Relaxed structures: In0.25Al0.125Ga0.625As/Al0.125Ga0.875As0.75Sb0.25 on GaAs(001)

Each layer is strained to the substrate's lattice, and an alloy is one quasirandom cell.

A superlattice of the two layers (Al8As43Ga33In7Sb5), relaxed in r2SCAN:
96
Lattice="7.9917 0 0 0 7.9917 0 0 0 35.2239" pbc="T T T"
Ga 0.021 4.015 0.674
In 0.026 7.974 0.707
In 3.959 0.075 0.772
Al 3.964 3.925 0.77
As 6.021 4.068 2.096
As 1.956 3.97 2.206
As 6.008 7.903 2.313
As 1.971 0.016 2.423
In 6.044 2.052 3.733
Ga 1.98 5.936 3.711
Ga 6.015 5.927 3.697
Al 1.949 2.048 3.752
As 4.002 5.883 5.088
As 3.904 2.106 5.172
As 7.989 5.969 5.183
As 0.092 2 5.315
Ga 3.984 4.013 6.642
In 3.986 7.971 6.64
Ga 0.01 4.015 6.665
Ga 0.011 7.955 6.677
As 2.001 4.015 8.069
As 5.989 4.002 8.052
As 1.914 7.98 8.198
As 6.078 7.987 8.18
Ga 1.982 2.049 9.533
Ga 6.01 2.047 9.534
Ga 1.984 5.949 9.536
Ga 6.009 5.947 9.536
As 3.995 2.09 10.937
As 3.985 5.903 10.913
As 0.001 2.106 10.974
As 0.012 5.888 10.952
Al 3.978 4.016 12.444
Ga 0.015 4.014 12.492
In 0.026 7.979 12.475
In 3.972 7.975 12.461
As 2.013 3.994 13.939
As 5.978 4.087 13.857
As 5.99 7.89 14.049
As 2.005 0.003 14.14
Al 2.008 2.047 15.452
In 5.973 2.046 15.457
Ga 2 5.943 15.457
Ga 5.994 5.938 15.462
As 0.095 2.028 16.936
As 0.004 5.956 16.893
As 3.994 5.96 16.894
As 3.888 2.024 16.987
Ga 0.028 0.001 18.289
Al 3.969 7.969 18.314
Ga 0.016 3.989 18.362
Ga 3.977 4.017 18.383
As 6.004 0.015 19.678
As 1.985 3.992 19.807
As 6.003 3.977 19.764
As 1.99 7.987 19.763
Ga 6.066 6.026 21.096
Al 2.006 1.983 21.22
Ga 5.989 1.961 21.181
Ga 1.92 5.998 21.175
As 7.976 1.974 22.603
As 7.96 6.018 22.609
As 4.015 1.962 22.657
Sb 4.023 6.009 22.67
Ga 7.92 3.993 23.975
Ga 7.984 0.005 24.066
Ga 4.106 3.893 24.136
Ga 4.002 0.08 24.225
As 1.941 0.019 25.566
As 6.05 0.017 25.566
Sb 1.958 3.985 25.571
As 6.071 3.98 25.56
Ga 6.101 1.995 26.995
Ga 6.085 5.999 26.977
Ga 1.886 1.905 27.089
Ga 1.907 6.095 27.071
Sb 4.019 1.961 28.547
As 7.961 1.974 28.549
As 7.965 6.025 28.548
Sb 4.022 6.038 28.555
Ga 7.984 3.985 29.938
Ga 7.95 0.02 30.015
Ga 3.994 3.997 30.117
Al 4.018 0.007 30.246
As 1.939 3.969 31.431
As 1.925 0.035 31.511
As 6.042 3.984 31.454
As 6.054 0.024 31.581
Ga 1.887 5.966 32.824
Ga 6.102 5.956 32.895
Al 1.968 2.037 32.952
Ga 6.025 2.051 32.982
Sb 3.965 5.915 34.339
As 0.013 2.089 34.413
As 3.983 2.103 34.37
As 0.029 5.909 34.368
